Relaxed crystal structures

Tl3CuBr6 (P21/c), relaxed in r2SCAN+U+rVV10:
{"group": "P2_1/c", "cell": {"a": 7.099, "b": 7.659, "c": 12.869, "beta": 122.98}, "sites": [["Tl", "2a", 0, 0, 0], ["Tl", "4e", 0.2842, 0.0833, 0.7507], ["Cu", "2d", 0.5, 0, 0.5], ["Br", "4e", 0.1863, 0.5066, 0.7535], ["Br", "4e", 0.2374, 0.6764, 0.0301], ["Br", "4e", 0.3486, 0.2012, 0.0323]]}

Tl23Cu8MoBr48 (P-1), relaxed in r2SCAN+U+rVV10:
{"group": "P-1", "cell": {"a": 14.287, "b": 15.198, "c": 10.744, "alpha": 89.76, "beta": 89.55, "gamma": 90.1}, "sites": [["Mo", "1a", 0, 0, 0], ["Tl", "1d", 0.5, 0, 0], ["Tl", "1c", 0, 0.5, 0], ["Tl", "1e", 0.5, 0.5, 0], ["Tl", "2i", 0.2496, 0.2499, 0.5002], ["Tl", "2i", 0.2489, 0.7515, 0.4996], ["Cu", "1b", 0, 0, 0.5], ["Cu", "1f", 0.5, 0, 0.5], ["Cu", "1g", 0, 0.5, 0.5], ["Cu", "1h", 0.5, 0.5, 0.5], ["Cu", "2i", 0.2497, 0.252, -0.0015], ["Cu", "2i", 0.2508, 0.7513, -0.0019], ["Tl", "2i", 0.2632, 0.0387, 0.7547], ["Tl", "2i", 0.7654, 0.0371, 0.7514], ["Tl", "2i", 0.2649, 0.5416, 0.7508], ["Tl", "2i", 0.7658, 0.5394, 0.7524], ["Tl", "2i", 0.0172, 0.2083, 0.2501], ["Tl", "2i", 0.5135, 0.2097, 0.2508], ["Tl", "2i", 0.0154, 0.7129, 0.2489], ["Tl", "2i", 0.5138, 0.7111, 0.2484], ["Br", "2i", 0.2157, 0.2517, 0.756], ["Br", "2i", 0.7194, 0.2504, 0.7579], ["Br", "2i", 0.2139, 0.7541, 0.7569], ["Br", "2i", 0.7193, 0.7542, 0.7558], ["Br", "2i", 0.9643, 0.9985, 0.2395], ["Br", "2i", 0.4669, 0.9956, 0.2538], ["Br", "2i", 0.9666, 0.498, 0.2537], ["Br", "2i", 0.4651, 0.4971, 0.2552], ["Br", "2i", 0.1026, 0.3391, 0.0299], ["Br", "2i", 0.6012, 0.3409, 0.031], ["Br", "2i", 0.0941, 0.8514, 0.0298], ["Br", "2i", 0.6061, 0.8415, 0.0284], ["Br", "2i", 0.3545, 0.4104, 0.532], ["Br", "2i", 0.854, 0.4102, 0.5305], ["Br", "2i", 0.3543, 0.9113, 0.5319], ["Br", "2i", 0.855, 0.9115, 0.5277], ["Br", "2i", 0.1514, 0.0943, 0.0341], ["Br", "2i", 0.6594, 0.1033, 0.0326], ["Br", "2i", 0.1569, 0.6065, 0.032], ["Br", "2i", 0.6588, 0.6005, 0.0339], ["Br", "2i", 0.4073, 0.1491, 0.5317], ["Br", "2i", 0.9082, 0.1457, 0.5314], ["Br", "2i", 0.4059, 0.6501, 0.5313], ["Br", "2i", 0.9076, 0.6483, 0.531]]}

Tl23Cu8TcBr48 (P-1), relaxed in r2SCAN+U+rVV10:
{"group": "P-1", "cell": {"a": 14.485, "b": 15.268, "c": 10.607, "alpha": 89.88, "beta": 89.79, "gamma": 90.28}, "sites": [["Tc", "1a", 0, 0, 0], ["Tl", "1d", 0.5, 0, 0], ["Tl", "1c", 0, 0.5, 0], ["Tl", "1e", 0.5, 0.5, 0], ["Tl", "2i", 0.2459, 0.2495, 0.5043], ["Tl", "2i", 0.2473, 0.7487, 0.5027], ["Cu", "1b", 0, 0, 0.5], ["Cu", "1f", 0.5, 0, 0.5], ["Cu", "1g", 0, 0.5, 0.5], ["Cu", "1h", 0.5, 0.5, 0.5], ["Cu", "2i", 0.251, 0.2567, -0.0021], ["Cu", "2i", 0.2588, 0.7435, -0.0037], ["Tl", "2i", 0.2679, 0.0322, 0.7533], ["Tl", "2i", 0.7565, 0.0386, 0.7456], ["Tl", "2i", 0.2638, 0.5387, 0.7483], ["Tl", "2i", 0.7634, 0.5417, 0.7521], ["Tl", "2i", 0.018, 0.2114, 0.2549], ["Tl", "2i", 0.5042, 0.2113, 0.2546], ["Tl", "2i", 0.0174, 0.7112, 0.2502], ["Tl", "2i", 0.5103, 0.7167, 0.2499], ["Br", "2i", 0.2078, 0.2425, 0.763], ["Br", "2i", 0.7213, 0.2503, 0.7627], ["Br", "2i", 0.2074, 0.7499, 0.7649], ["Br", "2i", 0.7264, 0.7577, 0.7591], ["Br", "2i", 0.9609, 1.0013, 0.2323], ["Br", "2i", 0.4707, 0.9956, 0.263], ["Br", "2i", 0.9652, 0.4988, 0.2558], ["Br", "2i", 0.4622, 0.5038, 0.2608], ["Br", "2i", 0.101, 0.3399, 0.0316], ["Br", "2i", 0.5964, 0.3445, 0.0382], ["Br", "2i", 0.0884, 0.8597, 0.0331], ["Br", "2i", 0.6135, 0.8461, 0.027], ["Br", "2i", 0.354, 0.4019, 0.5339], ["Br", "2i", 0.853, 0.4109, 0.5325], ["Br", "2i", 0.3561, 0.9011, 0.5324], ["Br", "2i", 0.8577, 0.9139, 0.5265], ["Br", "2i", 0.1445, 0.0882, 0.0386], ["Br", "2i", 0.6576, 0.1106, 0.0313], ["Br", "2i", 0.1575, 0.6053, 0.0347], ["Br", "2i", 0.6578, 0.602, 0.0369], ["Br", "2i", 0.4002, 0.1435, 0.5315], ["Br", "2i", 0.9081, 0.1444, 0.5331], ["Br", "2i", 0.4046, 0.6453, 0.5356], ["Br", "2i", 0.91, 0.6469, 0.5295]]}

Tl23Cu7AuTcBr48 (P-1), relaxed in r2SCAN+U+rVV10:
{"group": "P-1", "cell": {"a": 14.296, "b": 15.657, "c": 10.733, "alpha": 89.63, "beta": 89.56, "gamma": 90.27}, "sites": [["Tc", "1a", 0, 0, 0], ["Tl", "1d", 0.5, 0, 0], ["Tl", "1c", 0, 0.5, 0], ["Tl", "1e", 0.5, 0.5, 0], ["Tl", "2i", 0.2511, 0.2625, 0.5068], ["Tl", "2i", 0.2516, 0.744, 0.5031], ["Au", "1b", 0, 0, 0.5], ["Cu", "1f", 0.5, 0, 0.5], ["Cu", "1g", 0, 0.5, 0.5], ["Cu", "1h", 0.5, 0.5, 0.5], ["Cu", "2i", 0.2537, 0.2606, -0.0042], ["Cu", "2i", 0.2621, 0.7429, -0.0034], ["Tl", "2i", 0.2802, 0.0389, 0.7556], ["Tl", "2i", 0.7537, 0.0481, 0.7522], ["Tl", "2i", 0.2628, 0.5495, 0.7516], ["Tl", "2i", 0.773, 0.5444, 0.7571], ["Tl", "2i", 0.0178, 0.2112, 0.2415], ["Tl", "2i", 0.5077, 0.207, 0.2569], ["Tl", "2i", 0.021, 0.7048, 0.2522], ["Tl", "2i", 0.5125, 0.7114, 0.2441], ["Br", "2i", 0.2062, 0.2397, 0.758], ["Br", "2i", 0.7197, 0.2527, 0.779], ["Br", "2i", 0.2103, 0.7549, 0.7827], ["Br", "2i", 0.7261, 0.7533, 0.753], ["Br", "2i", 0.9427, 1.013, 0.22], ["Br", "2i", 0.4743, 0.9919, 0.2553], ["Br", "2i", 0.9685, 0.4961, 0.2529], ["Br", "2i", 0.451, 0.5104, 0.2511], ["Br", "2i", 0.1012, 0.3356, 0.0239], ["Br", "2i", 0.5883, 0.3451, 0.0488], ["Br", "2i", 0.0826, 0.8631, 0.0554], ["Br", "2i", 0.6133, 0.8405, 0.0218], ["Br", "2i", 0.3463, 0.4128, 0.5415], ["Br", "2i", 0.8565, 0.4233, 0.5323], ["Br", "2i", 0.3638, 0.9128, 0.5293], ["Br", "2i", 0.8529, 0.9176, 0.5367], ["Br", "2i", 0.1452, 0.0857, 0.0482], ["Br", "2i", 0.6562, 0.1074, 0.0326], ["Br", "2i", 0.1582, 0.6031, 0.0352], ["Br", "2i", 0.661, 0.5969, 0.0445], ["Br", "2i", 0.3965, 0.1517, 0.5289], ["Br", "2i", 0.9115, 0.1369, 0.5324], ["Br", "2i", 0.4182, 0.6383, 0.5411], ["Br", "2i", 0.9152, 0.6579, 0.5291]]}

NaTl23Cu7MoBr48 (P-1), relaxed in r2SCAN+U+rVV10:
{"group": "P-1", "cell": {"a": 14.45, "b": 15.436, "c": 10.637, "alpha": 90.02, "beta": 90, "gamma": 88.93}, "sites": [["Tl", "1a", 0, 0, 0], ["Tl", "1d", 0.5, 0, 0], ["Tl", "1c", 0, 0.5, 0], ["Na", "1e", 0.5, 0.5, 0], ["Tl", "2i", 0.2512, 0.2573, 0.5055], ["Tl", "2i", 0.2553, 0.7439, 0.504], ["Mo", "1b", 0, 0, 0.5], ["Cu", "1f", 0.5, 0, 0.5], ["Cu", "1g", 0, 0.5, 0.5], ["Cu", "1h", 0.5, 0.5, 0.5], ["Cu", "2i", 0.2546, 0.261, -0.0069], ["Cu", "2i", 0.2486, 0.7491, -0.0004], ["Tl", "2i", 0.2823, 0.0363, 0.7449], ["Tl", "2i", 0.751, 0.0459, 0.7563], ["Tl", "2i", 0.2709, 0.5399, 0.7626], ["Tl", "2i", 0.7535, 0.5401, 0.7554], ["Tl", "2i", 0.0191, 0.2199, 0.249], ["Tl", "2i", 0.5079, 0.2167, 0.2405], ["Tl", "2i", 0.0177, 0.7005, 0.2459], ["Tl", "2i", 0.512, 0.7057, 0.24], ["Br", "2i", 0.2037, 0.2372, 0.7548], ["Br", "2i", 0.7222, 0.2575, 0.7517], ["Br", "2i", 0.2094, 0.7583, 0.7514], ["Br", "2i", 0.7255, 0.756, 0.754], ["Br", "2i", 0.9423, 1.0138, 0.267], ["Br", "2i", 0.4713, 1.0014, 0.2604], ["Br", "2i", 0.9632, 0.4957, 0.256], ["Br", "2i", 0.4636, 0.5038, 0.2714], ["Br", "2i", 0.1009, 0.3388, 0.0282], ["Br", "2i", 0.6109, 0.3381, 0.0296], ["Br", "2i", 0.1066, 0.8404, 0.0347], ["Br", "2i", 0.6113, 0.8445, 0.0284], ["Br", "2i", 0.3484, 0.404, 0.5421], ["Br", "2i", 0.8524, 0.4089, 0.5311], ["Br", "2i", 0.3544, 0.9034, 0.5231], ["Br", "2i", 0.8502, 0.9145, 0.5495], ["Br", "2i", 0.1479, 0.0969, 0.0312], ["Br", "2i", 0.6524, 0.103, 0.0298], ["Br", "2i", 0.1554, 0.5986, 0.0314], ["Br", "2i", 0.655, 0.6053, 0.0356], ["Br", "2i", 0.4031, 0.1474, 0.5315], ["Br", "2i", 0.916, 0.1464, 0.5562], ["Br", "2i", 0.4108, 0.6469, 0.5449], ["Br", "2i", 0.9108, 0.6481, 0.5303]]}

Tl23Cu8RuBr48 (P-1), relaxed in r2SCAN+U+rVV10:
{"group": "P-1", "cell": {"a": 14.448, "b": 15.219, "c": 10.619, "alpha": 89.82, "beta": 89.79, "gamma": 90.34}, "sites": [["Ru", "1a", 0, 0, 0], ["Tl", "1d", 0.5, 0, 0], ["Tl", "1c", 0, 0.5, 0], ["Tl", "1e", 0.5, 0.5, 0], ["Tl", "2i", 0.2459, 0.2499, 0.5039], ["Tl", "2i", 0.2484, 0.749, 0.5019], ["Cu", "1b", 0, 0, 0.5], ["Cu", "1f", 0.5, 0, 0.5], ["Cu", "1g", 0, 0.5, 0.5], ["Cu", "1h", 0.5, 0.5, 0.5], ["Cu", "2i", 0.2495, 0.255, -0.0015], ["Cu", "2i", 0.258, 0.7447, -0.0039], ["Tl", "2i", 0.2625, 0.0321, 0.7534], ["Tl", "2i", 0.7611, 0.0366, 0.7478], ["Tl", "2i", 0.2638, 0.5387, 0.749], ["Tl", "2i", 0.7642, 0.542, 0.7523], ["Tl", "2i", 0.0169, 0.2077, 0.2527], ["Tl", "2i", 0.5047, 0.2104, 0.2548], ["Tl", "2i", 0.0182, 0.7141, 0.2482], ["Tl", "2i", 0.5111, 0.717, 0.249], ["Br", "2i", 0.2085, 0.2445, 0.7622], ["Br", "2i", 0.7209, 0.2484, 0.7626], ["Br", "2i", 0.2086, 0.7501, 0.7633], ["Br", "2i", 0.7263, 0.759, 0.7587], ["Br", "2i", 0.9652, 0.9987, 0.2322], ["Br", "2i", 0.4683, 0.9948, 0.2601], ["Br", "2i", 0.9649, 0.5006, 0.2559], ["Br", "2i", 0.4627, 0.5032, 0.2602], ["Br", "2i", 0.1001, 0.3392, 0.0324], ["Br", "2i", 0.5965, 0.3438, 0.0372], ["Br", "2i", 0.0897, 0.8611, 0.0284], ["Br", "2i", 0.6135, 0.8469, 0.0275], ["Br", "2i", 0.3533, 0.4031, 0.5332], ["Br", "2i", 0.8523, 0.4105, 0.5328], ["Br", "2i", 0.3562, 0.9033, 0.5331], ["Br", "2i", 0.8574, 0.9134, 0.5241], ["Br", "2i", 0.1431, 0.0888, 0.0352], ["Br", "2i", 0.6575, 0.1091, 0.0329], ["Br", "2i", 0.1579, 0.6061, 0.0345], ["Br", "2i", 0.6583, 0.6025, 0.0357], ["Br", "2i", 0.4011, 0.1442, 0.532], ["Br", "2i", 0.9071, 0.1444, 0.5314], ["Br", "2i", 0.4057, 0.6463, 0.5347], ["Br", "2i", 0.9109, 0.6477, 0.5315]]}

Tl23Cu8MoIBr47 (P1), relaxed in r2SCAN+U+rVV10:
{"group": "P1", "cell": {"a": 14.374, "b": 15.194, "c": 10.726, "alpha": 89.81, "beta": 89.55, "gamma": 90.03}, "sites": [["Mo", "1a", 0.9968, 1.0004, 0], ["Tl", "1a", 0.5004, 0.0007, -0.0014], ["Tl", "1a", -0.0017, 0.5001, 0.0007], ["Tl", "1a", 0.5009, 0.4994, -0.0003], ["Tl", "1a", 0.2518, 0.2514, 0.4972], ["Tl", "1a", 0.7503, 0.7507, 0.5001], ["Tl", "1a", 0.2483, 0.7509, 0.5006], ["Tl", "1a", 0.7503, 0.2482, 0.5009], ["Cu", "1a", -0.0003, 0.0013, 0.4912], ["Cu", "1a", 0.501, -0.0003, 0.5], ["Cu", "1a", -0.0013, 0.5002, 0.4998], ["Cu", "1a", 0.5001, 0.5004, 0.5005], ["Cu", "1a", 0.2529, 0.2558, 0.9948], ["Cu", "1a", 0.7491, 0.7477, 0.0015], ["Cu", "1a", 0.2515, 0.7514, 0.9985], ["Cu", "1a", 0.7483, 0.2479, 0.0006], ["Tl", "1a", 0.2636, 0.0369, 0.7494], ["Tl", "1a", 0.7343, 0.9601, 0.2456], ["Tl", "1a", 0.7652, 0.0363, 0.7497], ["Tl", "1a", 0.2406, 0.9568, 0.2586], ["Tl", "1a", 0.2608, 0.5424, 0.7511], ["Tl", "1a", 0.735, 0.4591, 0.2497], ["Tl", "1a", 0.7663, 0.5387, 0.7525], ["Tl", "1a", 0.2353, 0.4678, 0.2464], ["Tl", "1a", 0.0102, 0.2149, 0.2534], ["Tl", "1a", 0.9838, 0.7916, 0.7503], ["Tl", "1a", 0.518, 0.2093, 0.2508], ["Tl", "1a", 0.4873, 0.788, 0.7506], ["Tl", "1a", 0.0137, 0.7145, 0.2492], ["Tl", "1a", 0.9861, 0.2878, 0.7497], ["Tl", "1a", 0.5132, 0.7108, 0.2485], ["Tl", "1a", 0.4871, 0.2899, 0.7474], ["Br", "1a", 0.2166, 0.2507, 0.7526], ["Br", "1a", 0.7836, 0.7476, 0.2442], ["Br", "1a", 0.7183, 0.2499, 0.7578], ["Br", "1a", 0.2801, 0.7454, 0.2414], ["Br", "1a", 0.2139, 0.7563, 0.7586], ["Br", "1a", 0.7822, 0.2455, 0.2428], ["Br", "1a", 0.7187, 0.7538, 0.7559], ["Br", "1a", 0.2903, 0.2569, 0.2447], ["Br", "1a", 0.9587, 1.0021, 0.2399], ["Br", "1a", 0.0351, 0.0015, 0.7605], ["Br", "1a", 0.4685, 0.9958, 0.254], ["Br", "1a", 0.5342, 0.0016, 0.7442], ["Br", "1a", 0.9646, 0.5003, 0.2559], ["Br", "1a", 0.031, 0.5024, 0.745], ["Br", "1a", 0.4653, 0.4966, 0.2542], ["Br", "1a", 0.5365, 0.5038, 0.7455], ["Br", "1a", 0.1028, 0.3447, 0.03], ["Br", "1a", 0.8962, 0.6608, 0.9701], ["Br", "1a", 0.6012, 0.3409, 0.0302], ["Br", "1a", 0.3978, 0.6566, 0.9685], ["Br", "1a", 0.0929, 0.854, 0.0327], ["Br", "1a", 0.9046, 0.1498, 0.9683], ["Br", "1a", 0.6055, 0.8413, 0.0284], ["Br", "1a", 0.4014, 0.16, 0.9693], ["Br", "1a", 0.3551, 0.4123, 0.5346], ["Br", "1a", 0.6444, 0.5901, 0.4679], ["Br", "1a", 0.8539, 0.4078, 0.5304], ["Br", "1a", 0.1441, 0.5924, 0.4712], ["Br", "1a", 0.3558, 0.909, 0.5313], ["Br", "1a", 0.6469, 0.0887, 0.4691], ["Br", "1a", 0.8561, 0.9103, 0.5277], ["Br", "1a", 0.1449, 0.0919, 0.4668], ["I", "1a", 0.1588, 0.1001, 0.0413], ["Br", "1a", 0.8476, 0.9048, 0.9652], ["Br", "1a", 0.6613, 0.1014, 0.0308], ["Br", "1a", 0.3419, 0.896, 0.9681], ["Br", "1a", 0.1534, 0.6094, 0.0296], ["Br", "1a", 0.8423, 0.3931, 0.9685], ["Br", "1a", 0.6585, 0.6008, 0.0348], ["Br", "1a", 0.3407, 0.3995, 0.9619], ["Br", "1a", 0.4074, 0.1478, 0.531], ["Br", "1a", 0.5926, 0.8506, 0.4681], ["Br", "1a", 0.9083, 0.1458, 0.532], ["Br", "1a", 0.0924, 0.8562, 0.4687], ["Br", "1a", 0.4051, 0.6497, 0.5317], ["Br", "1a", 0.5937, 0.3505, 0.4684], ["Br", "1a", 0.906, 0.6478, 0.532], ["Br", "1a", 0.0951, 0.3547, 0.4679]]}

Tl22Cu8ScMoBr48 (P-1), relaxed in r2SCAN+U+rVV10:
{"group": "P-1", "cell": {"a": 14.364, "b": 15.107, "c": 10.704, "alpha": 89.68, "beta": 89.55, "gamma": 90.11}, "sites": [["Mo", "1a", 0, 0, 0], ["Tl", "1d", 0.5, 0, 0], ["Tl", "1c", 0, 0.5, 0], ["Sc", "1e", 0.5, 0.5, 0], ["Tl", "2i", 0.2491, 0.2502, 0.5], ["Tl", "2i", 0.2504, 0.75, 0.5002], ["Cu", "1b", 0, 0, 0.5], ["Cu", "1f", 0.5, 0, 0.5], ["Cu", "1g", 0, 0.5, 0.5], ["Cu", "1h", 0.5, 0.5, 0.5], ["Cu", "2i", 0.2512, 0.2526, -0.0002], ["Cu", "2i", 0.2536, 0.748, -0.0009], ["Tl", "2i", 0.2619, 0.0372, 0.7556], ["Tl", "2i", 0.7648, 0.0373, 0.752], ["Tl", "2i", 0.2616, 0.537, 0.7494], ["Tl", "2i", 0.7639, 0.5374, 0.7539], ["Tl", "2i", 0.0142, 0.2102, 0.2488], ["Tl", "2i", 0.5124, 0.2117, 0.2504], ["Tl", "2i", 0.0135, 0.715, 0.2484], ["Tl", "2i", 0.5143, 0.7142, 0.2518], ["Br", "2i", 0.2174, 0.2526, 0.7578], ["Br", "2i", 0.7165, 0.2517, 0.7592], ["Br", "2i", 0.2164, 0.7516, 0.759], ["Br", "2i", 0.7188, 0.753, 0.758], ["Br", "2i", 0.9643, 0.998, 0.2407], ["Br", "2i", 0.4668, 0.9958, 0.2546], ["Br", "2i", 0.9675, 0.4983, 0.2549], ["Br", "2i", 0.4634, 0.5016, 0.2422], ["Br", "2i", 0.1044, 0.3417, 0.0294], ["Br", "2i", 0.5947, 0.3506, 0.0325], ["Br", "2i", 0.0949, 0.8521, 0.0294], ["Br", "2i", 0.6061, 0.8419, 0.0285], ["Br", "2i", 0.355, 0.4091, 0.5299], ["Br", "2i", 0.8536, 0.4093, 0.5316], ["Br", "2i", 0.3546, 0.9091, 0.5326], ["Br", "2i", 0.8556, 0.9102, 0.5288], ["Br", "2i", 0.1504, 0.0953, 0.0343], ["Br", "2i", 0.6577, 0.1066, 0.0324], ["Br", "2i", 0.1579, 0.6072, 0.0319], ["Br", "2i", 0.6516, 0.5956, 0.0345], ["Br", "2i", 0.4061, 0.1472, 0.5296], ["Br", "2i", 0.9065, 0.1459, 0.5311], ["Br", "2i", 0.4073, 0.646, 0.5333], ["Br", "2i", 0.9081, 0.6478, 0.5313]]}

Tl23Cu8MoBr48 (P-1), relaxed in r2SCAN+U+rVV10:
{"group": "P-1", "cell": {"a": 14.209, "b": 15.364, "c": 10.766, "alpha": 90.28, "beta": 89.71, "gamma": 89.59}, "sites": [["Cu", "1a", 0, 0, 0], ["Tl", "1d", 0.5, 0, 0], ["Tl", "1c", 0, 0.5, 0], ["Tl", "1e", 0.5, 0.5, 0], ["Tl", "2i", 0.2514, 0.2568, 0.5013], ["Tl", "2i", 0.2588, 0.7472, 0.5018], ["Mo", "1b", 0, 0, 0.5], ["Cu", "1f", 0.5, 0, 0.5], ["Cu", "1g", 0, 0.5, 0.5], ["Cu", "1h", 0.5, 0.5, 0.5], ["Cu", "2i", 0.2354, 0.2317, -0.0001], ["Cu", "2i", 0.2475, 0.7483, -0.003], ["Tl", "2i", 0.2645, 0.0378, 0.7545], ["Tl", "2i", 0.7702, 0.0435, 0.7701], ["Tl", "2i", 0.2645, 0.543, 0.7518], ["Tl", "2i", 0.7697, 0.543, 0.7503], ["Tl", "2i", 0.0186, 0.2052, 0.2373], ["Tl", "2i", 0.509, 0.2065, 0.2496], ["Tl", "2i", 0.0181, 0.7107, 0.2386], ["Tl", "2i", 0.5171, 0.7123, 0.2474], ["Br", "2i", 0.2143, 0.2488, 0.7542], ["Br", "2i", 0.7205, 0.2559, 0.7499], ["Br", "2i", 0.2155, 0.757, 0.7483], ["Br", "2i", 0.7236, 0.7571, 0.7551], ["Br", "2i", 0.9628, 0, 0.2626], ["Br", "2i", 0.4666, 0.9957, 0.2567], ["Br", "2i", 0.9678, 0.4987, 0.2564], ["Br", "2i", 0.4614, 0.5026, 0.2527], ["Br", "2i", 0.1059, 0.3379, 0.0274], ["Br", "2i", 0.6061, 0.335, 0.0322], ["Br", "2i", 0.109, 0.8387, 0.0229], ["Br", "2i", 0.6102, 0.8401, 0.0282], ["Br", "2i", 0.3492, 0.4134, 0.5326], ["Br", "2i", 0.8528, 0.4079, 0.5289], ["Br", "2i", 0.3539, 0.9085, 0.5293], ["Br", "2i", 0.8431, 0.9172, 0.5401], ["Br", "2i", 0.1388, 0.0872, 0.0241], ["Br", "2i", 0.6532, 0.1027, 0.0311], ["Br", "2i", 0.1583, 0.5982, 0.0294], ["Br", "2i", 0.6531, 0.5996, 0.0335], ["Br", "2i", 0.4049, 0.1484, 0.5313], ["Br", "2i", 0.918, 0.1513, 0.5374], ["Br", "2i", 0.4169, 0.646, 0.5397], ["Br", "2i", 0.9113, 0.6501, 0.5327]]}

Tl23Cu8MoBr48 (P1), relaxed in r2SCAN+U+rVV10:
{"group": "P1", "cell": {"a": 14.481, "b": 15.374, "c": 10.732, "alpha": 89.9, "beta": 89.68, "gamma": 89.63}, "sites": [["Mo", "1a", 0.0034, -0.0006, 0.4996], ["Tl", "1a", 0.9848, 0.0018, 0.9946], ["Tl", "1a", 0.5028, 0.0025, 0.0073], ["Tl", "1a", 0.0009, 0.499, -0.0009], ["Tl", "1a", 0.4967, 0.5013, -0.0006], ["Tl", "1a", 0.2515, 0.2515, 0.4976], ["Tl", "1a", 0.7429, 0.738, 0.499], ["Tl", "1a", 0.2553, 0.7553, 0.4962], ["Tl", "1a", 0.7419, 0.252, 0.5013], ["Cu", "1a", 0.2022, 0.9671, 0.0271], ["Cu", "1a", 0.5023, 0.0011, 0.4998], ["Cu", "1a", 0.0019, 0.4999, 0.5], ["Cu", "1a", 0.4951, 0.4997, 0.4992], ["Cu", "1a", 0.2568, 0.2512, 1.0026], ["Cu", "1a", 0.7406, 0.7436, -0.0014], ["Cu", "1a", 0.2503, 0.7401, 1.0096], ["Cu", "1a", 0.7461, 0.2586, -0.0016], ["Tl", "1a", 0.2858, 0.0445, 0.7446], ["Tl", "1a", 0.7182, 0.9541, 0.2444], ["Tl", "1a", 0.7575, 0.0392, 0.7665], ["Tl", "1a", 0.2612, 0.5442, 0.7455], ["Tl", "1a", 0.7404, 0.4582, 0.2492], ["Tl", "1a", 0.7666, 0.5329, 0.7488], ["Tl", "1a", 0.2317, 0.4647, 0.2546], ["Tl", "1a", 0.0134, 0.2151, 0.2465], ["Tl", "1a", 0.9838, 0.7819, 0.7563], ["Tl", "1a", 0.5162, 0.2058, 0.2523], ["Tl", "1a", 0.4843, 0.7922, 0.7431], ["Tl", "1a", 0.0095, 0.7029, 0.2447], ["Tl", "1a", 0.9901, 0.2942, 0.7594], ["Tl", "1a", 0.5117, 0.7125, 0.2558], ["Tl", "1a", 0.4818, 0.2917, 0.7461], ["Br", "1a", 0.2192, 0.249, 0.7509], ["Br", "1a", 0.7802, 0.7471, 0.2492], ["Br", "1a", 0.712, 0.2538, 0.752], ["Br", "1a", 0.2874, 0.7507, 0.2483], ["Br", "1a", 0.2167, 0.757, 0.7445], ["Br", "1a", 0.7833, 0.2446, 0.2549], ["Br", "1a", 0.7099, 0.7413, 0.7505], ["Br", "1a", 0.2919, 0.2574, 0.2471], ["Br", "1a", 0.9343, 0.0146, 0.2771], ["Br", "1a", 0.0695, 0.9834, 0.7233], ["Br", "1a", 0.4674, 0.9975, 0.2614], ["Br", "1a", 0.5327, 0.0033, 0.7448], ["Br", "1a", 0.9693, 0.4941, 0.263], ["Br", "1a", 0.0339, 0.5031, 0.7364], ["Br", "1a", 0.4619, 0.5007, 0.2503], ["Br", "1a", 0.5347, 0.502, 0.7493], ["Br", "1a", 0.108, 0.3424, 0.0282], ["Br", "1a", 0.8939, 0.6515, 0.9733], ["Br", "1a", 0.6046, 0.3403, 0.0363], ["Br", "1a", 0.3938, 0.6633, 0.9646], ["Br", "1a", 0.1144, 0.8349, 0.03], ["Br", "1a", 0.8847, 0.1732, 0.9725], ["Br", "1a", 0.591, 0.8383, 0.0279], ["Br", "1a", 0.4033, 0.1611, 0.9711], ["Br", "1a", 0.3505, 0.4132, 0.5328], ["Br", "1a", 0.6451, 0.5816, 0.4669], ["Br", "1a", 0.8562, 0.3994, 0.5326], ["Br", "1a", 0.145, 0.601, 0.4673], ["Br", "1a", 0.3567, 0.9091, 0.5324], ["Br", "1a", 0.6517, 0.0893, 0.4752], ["Br", "1a", 0.8556, 0.9081, 0.5608], ["Br", "1a", 0.1527, 0.0855, 0.4318], ["Br", "1a", 0.1608, 0.1131, 0.0389], ["Br", "1a", 0.8302, 0.8764, 0.9667], ["Br", "1a", 0.6584, 0.1022, 0.0348], ["Br", "1a", 0.3451, 0.9013, 0.9698], ["Br", "1a", 0.1573, 0.5987, 0.029], ["Br", "1a", 0.843, 0.4015, 0.972], ["Br", "1a", 0.655, 0.6037, 0.0365], ["Br", "1a", 0.3428, 0.3972, 0.9628], ["Br", "1a", 0.4088, 0.149, 0.5289], ["Br", "1a", 0.5964, 0.853, 0.4727], ["Br", "1a", 0.9184, 0.1448, 0.5632], ["Br", "1a", 0.083, 0.8517, 0.4379], ["Br", "1a", 0.4107, 0.647, 0.5354], ["Br", "1a", 0.5849, 0.3535, 0.4626], ["Br", "1a", 0.9043, 0.6449, 0.5326], ["Br", "1a", 0.0952, 0.3518, 0.4675]]}
